Relaxed structures from a DFT study of these cases, among others:
- an antiparallel bilayer of PtSe2 on HfS2 in AbC AcB stacking; sites lettered from the bottom, anions in capitals, strained to a common lattice
- an antiparallel bilayer of PtSe2 on HfS2 in AbC BaC stacking; sites lettered from the bottom, anions in capitals, strained to a common lattice
- an antiparallel bilayer of PtSe2 on HfS2 midway between AbC AcB and AbC BaC stacking; sites lettered from the bottom, anions in capitals, strained to a common lattice
- an antiparallel bilayer of PtSe2 on HfS2 in AbC CbA stacking; sites lettered from the bottom, anions in capitals, strained to a common lattice
- an antiparallel bilayer of PtSe2 on HfS2 sliding from AbC AcB to AbC BaC stacking; sites lettered from the bottom, anions in capitals, strained to a common lattice
- an antiparallel bilayer of PtSe2 on HfS2 with its upper layer shifted 1/6 of the cell's long diagonal from AbC CbA stacking; sites lettered from the bottom, anions in capitals, strained to a common lattice
- an antiparallel bilayer of PtSe2 on HfS2 with its upper layer shifted 5/12 of the cell's long diagonal from AbC CbA stacking; sites lettered from the bottom, anions in capitals, strained to a common lattice
- an antiparallel bilayer of PtSe2 on HfS2 with its upper layer shifted 7/12 of the cell's long diagonal from AbC CbA stacking; sites lettered from the bottom, anions in capitals, strained to a common lattice

They can include metastable forms, forms that only their symmetry keeps from distorting, and reference structures, such as a clean host or a free molecule. Many lattices were held, and may come from another functional.

A free-standing sheet (1 Pt and 2 Se atoms), relaxed in r2SCAN+rVV10:
3
Lattice="3.2155 -1.8436 0 3.2155 1.8436 0 0 0 17" pbc="T T F"
Se 0.005 0 7.18
Pt 2.144 0 8.5
Se 4.283 0 9.82

A free-standing sheet (1 Hf and 2 S atoms), relaxed in r2SCAN+rVV10:
3
Lattice="3.1669 -1.8284 0 3.1669 1.8284 0 0 0 17" pbc="T T F"
S 0 0 7.075
Hf 2.111 0 8.5
S 4.223 0 9.925

A free-standing sheet (1 Pt and 2 Se atoms), relaxed in r2SCAN+rVV10:
3
Lattice="3.1669 -1.8284 0 3.1669 1.8284 0 0 0 17" pbc="T T F"
Se 0 0 7.157
Pt 2.111 0 8.5
Se 4.223 0 9.843

A free-standing sheet (1 Hf, 1 Pt, 2 S and 2 Se atoms), relaxed in r2SCAN+rVV10:
6
Lattice="3.1669 -1.8284 0 3.1669 1.8284 0 0 0 23" pbc="T T F"
S 0 0 6.886
Hf 2.111 0 8.31
S 4.223 0 9.735
Se 4.223 0 13.428
Pt 2.111 0 14.772
Se 0 0 16.115

A free-standing sheet (1 Hf, 1 Pt, 2 S and 2 Se atoms), relaxed in r2SCAN+rVV10 with the layers' lateral shift held:
6
Lattice="3.1669 -1.8284 0 3.1669 1.8284 0 0 0 23" pbc="T T F"
S 0.001 0 7.01
Hf 2.113 0 8.435
S 4.22 0 9.86
Se 5.281 0 13.303
Pt 3.166 0 14.646
Se 1.054 0 15.99

A free-standing sheet (1 Hf, 1 Pt, 2 S and 2 Se atoms), relaxed in r2SCAN+rVV10:
6
Lattice="3.1669 -1.8284 0 3.1669 1.8284 0 0 0 23" pbc="T T F"
S 0 0 7.181
Hf 2.111 0 8.605
S 4.223 0 10.032
Se 0 0 13.133
Pt 4.223 0 14.475
Se 2.111 0 15.819

A free-standing sheet (1 Hf, 1 Pt, 2 S and 2 Se atoms), relaxed in r2SCAN+rVV10 with the layers' lateral shift held:
6
Lattice="3.1669 -1.8284 0 3.1669 1.8284 0 0 0 23" pbc="T T F"
S 6.333 0 7.148
Hf 2.111 0 8.572
S 4.224 0 9.999
Se 0.527 0 13.166
Pt 4.75 0 14.508
Se 2.64 0 15.852

A free-standing sheet (1 Hf, 1 Pt, 2 S and 2 Se atoms), relaxed in r2SCAN+rVV10 with the layers' lateral shift held:
6
Lattice="3.1669 -1.8284 0 3.1669 1.8284 0 0 0 23" pbc="T T F"
S 0 0 7.119
Hf 2.111 0 8.543
S 4.223 0 9.969
Se 1.056 0 13.195
Pt 5.277 0 14.537
Se 3.167 0 15.882

A free-standing sheet (1 Hf, 1 Pt, 2 S and 2 Se atoms), relaxed in r2SCAN+rVV10 with the layers' lateral shift held:
6
Lattice="3.1669 -1.8284 0 3.1669 1.8284 0 0 0 23" pbc="T T F"
S 0 0 7.127
Hf 2.112 0 8.551
S 4.222 0 9.978
Se 1.585 0 13.187
Pt 5.805 0 14.528
Se 3.695 0 15.873

A free-standing sheet (1 Hf, 1 Pt, 2 S and 2 Se atoms), relaxed in r2SCAN+rVV10:
6
Lattice="3.1669 -1.8284 0 3.1669 1.8284 0 0 0 23" pbc="T T F"
S 0 0 7.148
Hf 2.111 0 8.572
S 4.223 0 9.998
Se 2.111 0 13.167
Pt 0 0 14.507
Se 4.223 0 15.853

A free-standing sheet (1 Hf, 1 Pt, 2 S and 2 Se atoms), relaxed in r2SCAN+rVV10 with the layers' lateral shift held:
6
Lattice="3.1669 -1.8284 0 3.1669 1.8284 0 0 0 23" pbc="T T F"
S -0.001 0 7
Hf 2.109 0 8.424
S 4.225 0 9.849
Se 3.165 0 13.314
Pt 1.057 0 14.657
Se 5.279 0 16.001

A free-standing sheet (1 Pt and 2 Se atoms), relaxed in rev-vdW-DF2:
3
Lattice="3.2379 -1.8564 0 3.2379 1.8564 0 0 0 17" pbc="T T F"
Se 0.005 0 7.177
Pt 2.159 0 8.5
Se 4.312 0 9.823

A free-standing sheet (1 Hf and 2 S atoms), relaxed in rev-vdW-DF2:
3
Lattice="3.1724 -1.8316 0 3.1724 1.8316 0 0 0 17" pbc="T T F"
S 0 0 7.067
Hf 2.115 0 8.5
S 4.23 0 9.933

A free-standing sheet (1 Pt and 2 Se atoms), relaxed in rev-vdW-DF2:
3
Lattice="3.1725 -1.8316 0 3.1725 1.8316 0 0 0 17" pbc="T T F"
Se 0 0 7.142
Pt 2.115 0 8.5
Se 4.23 0 9.858

A free-standing sheet (1 Hf, 1 Pt, 2 S and 2 Se atoms), relaxed in rev-vdW-DF2:
6
Lattice="3.1724 -1.8316 0 3.1724 1.8316 0 0 0 23" pbc="T T F"
S 0 0 6.912
Hf 2.115 0 8.346
S 4.23 0 9.779
Se 4.23 0 13.369
Pt 2.115 0 14.729
Se 0 0 16.088

A free-standing sheet (1 Hf, 1 Pt, 2 S and 2 Se atoms), relaxed in rev-vdW-DF2 with the layers' lateral shift held:
6
Lattice="3.1724 -1.8316 0 3.1724 1.8316 0 0 0 23" pbc="T T F"
S 0.001 0 7.031
Hf 2.117 0 8.463
S 4.227 0 9.898
Se 5.29 0 13.251
Pt 3.171 0 14.61
Se 1.056 0 15.97

A free-standing sheet (1 Hf, 1 Pt, 2 S and 2 Se atoms), relaxed in rev-vdW-DF2:
6
Lattice="3.1724 -1.8316 0 3.1724 1.8316 0 0 0 23" pbc="T T F"
S 0 0 7.194
Hf 2.115 0 8.626
S 4.23 0 10.064
Se 0 0 13.088
Pt 4.23 0 14.446
Se 2.115 0 15.806

A free-standing sheet (1 Hf, 1 Pt, 2 S and 2 Se atoms), relaxed in rev-vdW-DF2 with the layers' lateral shift held:
6
Lattice="3.1724 -1.8316 0 3.1724 1.8316 0 0 0 23" pbc="T T F"
S 6.344 0 7.165
Hf 2.114 0 8.597
S 4.231 0 10.035
Se 0.528 0 13.117
Pt 4.759 0 14.475
Se 2.645 0 15.835

A free-standing sheet (1 Hf, 1 Pt, 2 S and 2 Se atoms), relaxed in rev-vdW-DF2 with the layers' lateral shift held:
6
Lattice="3.1724 -1.8316 0 3.1724 1.8316 0 0 0 23" pbc="T T F"
S 0 0 7.135
Hf 2.115 0 8.567
S 4.23 0 10.003
Se 1.058 0 13.148
Pt 5.287 0 14.505
Se 3.173 0 15.866

A free-standing sheet (1 Hf, 1 Pt, 2 S and 2 Se atoms), relaxed in rev-vdW-DF2 with the layers' lateral shift held:
6
Lattice="3.1724 -1.8316 0 3.1724 1.8316 0 0 0 23" pbc="T T F"
S 0 0 7.146
Hf 2.116 0 8.578
S 4.229 0 10.014
Se 1.587 0 13.137
Pt 5.815 0 14.493
Se 3.701 0 15.855

A free-standing sheet (1 Hf, 1 Pt, 2 S and 2 Se atoms), relaxed in rev-vdW-DF2:
6
Lattice="3.1724 -1.8316 0 3.1724 1.8316 0 0 0 23" pbc="T T F"
S 0 0 7.17
Hf 2.115 0 8.601
S 4.23 0 10.038
Se 2.115 0 13.115
Pt 0 0 14.47
Se 4.23 0 15.832

A free-standing sheet (1 Hf, 1 Pt, 2 S and 2 Se atoms), relaxed in rev-vdW-DF2 with the layers' lateral shift held:
6
Lattice="3.1724 -1.8316 0 3.1724 1.8316 0 0 0 23" pbc="T T F"
S 0 0 7.022
Hf 2.113 0 8.454
S 4.233 0 9.889
Se 3.17 0 13.261
Pt 1.059 0 14.619
Se 5.288 0 15.979

A free-standing sheet (1 Pt and 2 Se atoms), relaxed in optB86b-vdW:
3
Lattice="3.2352 -1.8549 0 3.2352 1.8549 0 0 0 17" pbc="T T F"
Se 0.005 0 7.176
Pt 2.157 0 8.5
Se 4.309 0 9.824

A free-standing sheet (1 Hf and 2 S atoms), relaxed in optB86b-vdW:
3
Lattice="3.1691 -1.8297 0 3.1691 1.8297 0 0 0 17" pbc="T T F"
S 0 0 7.065
Hf 2.113 0 8.5
S 4.225 0 9.935

A free-standing sheet (1 Pt and 2 Se atoms), relaxed in optB86b-vdW:
3
Lattice="3.1691 -1.8297 0 3.1691 1.8297 0 0 0 17" pbc="T T F"
Se 0 0 7.14
Pt 2.113 0 8.5
Se 4.225 0 9.86

A free-standing sheet (1 Hf, 1 Pt, 2 S and 2 Se atoms), relaxed in optB86b-vdW:
6
Lattice="3.1691 -1.8297 0 3.1691 1.8297 0 0 0 23" pbc="T T F"
S 0 0 6.91
Hf 2.113 0 8.345
S 4.225 0 9.78
Se 4.225 0 13.369
Pt 2.113 0 14.73
Se 0 0 16.091

A free-standing sheet (1 Hf, 1 Pt, 2 S and 2 Se atoms), relaxed in optB86b-vdW with the layers' lateral shift held:
6
Lattice="3.1691 -1.8297 0 3.1691 1.8297 0 0 0 23" pbc="T T F"
S 0.001 0 7.027
Hf 2.115 0 8.462
S 4.223 0 9.898
Se 5.284 0 13.252
Pt 3.168 0 14.612
Se 1.055 0 15.973

A free-standing sheet (1 Hf, 1 Pt, 2 S and 2 Se atoms), relaxed in optB86b-vdW:
6
Lattice="3.1691 -1.8297 0 3.1691 1.8297 0 0 0 23" pbc="T T F"
S 0 0 7.189
Hf 2.113 0 8.622
S 4.225 0 10.062
Se 0 0 13.091
Pt 4.225 0 14.45
Se 2.113 0 15.811

A free-standing sheet (1 Hf, 1 Pt, 2 S and 2 Se atoms), relaxed in optB86b-vdW with the layers' lateral shift held:
6
Lattice="3.1691 -1.8297 0 3.1691 1.8297 0 0 0 23" pbc="T T F"
S 6.337 0 7.16
Hf 2.112 0 8.594
S 4.227 0 10.033
Se 0.527 0 13.119
Pt 4.754 0 14.478
Se 2.642 0 15.84

A free-standing sheet (1 Hf, 1 Pt, 2 S and 2 Se atoms), relaxed in optB86b-vdW with the layers' lateral shift held:
6
Lattice="3.1691 -1.8297 0 3.1691 1.8297 0 0 0 23" pbc="T T F"
S 0 0 7.129
Hf 2.113 0 8.562
S 4.226 0 10
Se 1.056 0 13.151
Pt 5.281 0 14.51
Se 3.17 0 15.872

A free-standing sheet (1 Hf, 1 Pt, 2 S and 2 Se atoms), relaxed in optB86b-vdW with the layers' lateral shift held:
6
Lattice="3.1691 -1.8297 0 3.1691 1.8297 0 0 0 23" pbc="T T F"
S 0 0 7.141
Hf 2.114 0 8.574
S 4.224 0 10.012
Se 1.586 0 13.14
Pt 5.809 0 14.497
Se 3.697 0 15.86

A free-standing sheet (1 Hf, 1 Pt, 2 S and 2 Se atoms), relaxed in optB86b-vdW:
6
Lattice="3.1691 -1.8297 0 3.1691 1.8297 0 0 0 23" pbc="T T F"
S 0 0 7.164
Hf 2.113 0 8.597
S 4.225 0 10.035
Se 2.113 0 13.117
Pt 0 0 14.474
Se 4.225 0 15.837

A free-standing sheet (1 Hf, 1 Pt, 2 S and 2 Se atoms), relaxed in optB86b-vdW with the layers' lateral shift held:
6
Lattice="3.1691 -1.8297 0 3.1691 1.8297 0 0 0 23" pbc="T T F"
S 0 0 7.018
Hf 2.11 0 8.452
S 4.228 0 9.889
Se 3.167 0 13.261
Pt 1.058 0 14.621
Se 5.282 0 15.983

A free-standing sheet (1 Pt and 2 Se atoms), relaxed in LDA:
3
Lattice="3.208 -1.8393 0 3.208 1.8393 0 0 0 17" pbc="T T F"
Se 0.005 0 7.213
Pt 2.139 0 8.5
Se 4.273 0 9.787

A free-standing sheet (1 Hf and 2 S atoms), relaxed in LDA:
3
Lattice="3.1349 -1.8099 0 3.1349 1.8099 0 0 0 17" pbc="T T F"
S 0 0 7.084
Hf 2.09 0 8.5
S 4.18 0 9.916

A free-standing sheet (1 Pt and 2 Se atoms), relaxed in LDA:
3
Lattice="3.1349 -1.8099 0 3.1349 1.8099 0 0 0 17" pbc="T T F"
Se 0 0 7.17
Pt 2.09 0 8.5
Se 4.18 0 9.83

A free-standing sheet (1 Hf, 1 Pt, 2 S and 2 Se atoms), relaxed in LDA:
6
Lattice="3.1349 -1.8099 0 3.1349 1.8099 0 0 0 23" pbc="T T F"
S 0 0 7.005
Hf 2.09 0 8.422
S 4.18 0 9.84
Se 4.18 0 13.332
Pt 2.09 0 14.664
Se 0 0 15.995

A free-standing sheet (1 Hf, 1 Pt, 2 S and 2 Se atoms), relaxed in LDA with the layers' lateral shift held:
6
Lattice="3.1349 -1.8099 0 3.1349 1.8099 0 0 0 23" pbc="T T F"
S 0 0 7.131
Hf 2.091 0 8.546
S 4.178 0 9.967
Se 5.226 0 13.207
Pt 3.134 0 14.538
Se 1.045 0 15.87

A free-standing sheet (1 Hf, 1 Pt, 2 S and 2 Se atoms), relaxed in LDA:
6
Lattice="3.1349 -1.8099 0 3.1349 1.8099 0 0 0 23" pbc="T T F"
S 0 0 7.305
Hf 2.09 0 8.719
S 4.18 0 10.145
Se 0 0 13.032
Pt 4.18 0 14.363
Se 2.09 0 15.695

A free-standing sheet (1 Hf, 1 Pt, 2 S and 2 Se atoms), relaxed in LDA with the layers' lateral shift held:
6
Lattice="3.1349 -1.8099 0 3.1349 1.8099 0 0 0 23" pbc="T T F"
S -0.001 0 7.274
Hf 2.09 0 8.689
S 4.181 0 10.114
Se 0.522 0 13.062
Pt 4.702 0 14.393
Se 2.613 0 15.726

A free-standing sheet (1 Hf, 1 Pt, 2 S and 2 Se atoms), relaxed in LDA with the layers' lateral shift held:
6
Lattice="3.1349 -1.8099 0 3.1349 1.8099 0 0 0 23" pbc="T T F"
S 0 0 7.242
Hf 2.09 0 8.656
S 4.18 0 10.08
Se 1.045 0 13.096
Pt 5.224 0 14.426
Se 3.136 0 15.759

A free-standing sheet (1 Hf, 1 Pt, 2 S and 2 Se atoms), relaxed in LDA with the layers' lateral shift held:
6
Lattice="3.1349 -1.8099 0 3.1349 1.8099 0 0 0 23" pbc="T T F"
S 0 0 7.253
Hf 2.091 0 8.667
S 4.179 0 10.09
Se 1.568 0 13.086
Pt 5.746 0 14.415
Se 3.658 0 15.748

A free-standing sheet (1 Hf, 1 Pt, 2 S and 2 Se atoms), relaxed in LDA:
6
Lattice="3.1349 -1.8099 0 3.1349 1.8099 0 0 0 23" pbc="T T F"
S 0 0 7.28
Hf 2.09 0 8.693
S 4.18 0 10.117
Se 2.09 0 13.06
Pt 0 0 14.388
Se 4.18 0 15.722

A free-standing sheet (1 Hf, 1 Pt, 2 S and 2 Se atoms), relaxed in LDA with the layers' lateral shift held:
6
Lattice="3.1349 -1.8099 0 3.1349 1.8099 0 0 0 23" pbc="T T F"
S 0 0 7.118
Hf 2.089 0 8.534
S 4.181 0 9.954
Se 3.134 0 13.22
Pt 1.046 0 14.551
Se 5.224 0 15.883

A free-standing sheet (1 Hf, 1 Pt, 2 S and 2 Se atoms), relaxed in r2SCAN+rVV10 with the layers' lateral shift held:
6
Lattice="3.1669 -1.8284 0 3.1669 1.8284 0 0 0 23" pbc="T T F"
S 3.167 1.827 7.067
Hf 2.111 -0.002 8.492
S 4.223 0.003 9.918
Se 1.056 0.454 13.246
Pt 5.278 0.459 14.588
Se 3.167 0.458 15.933
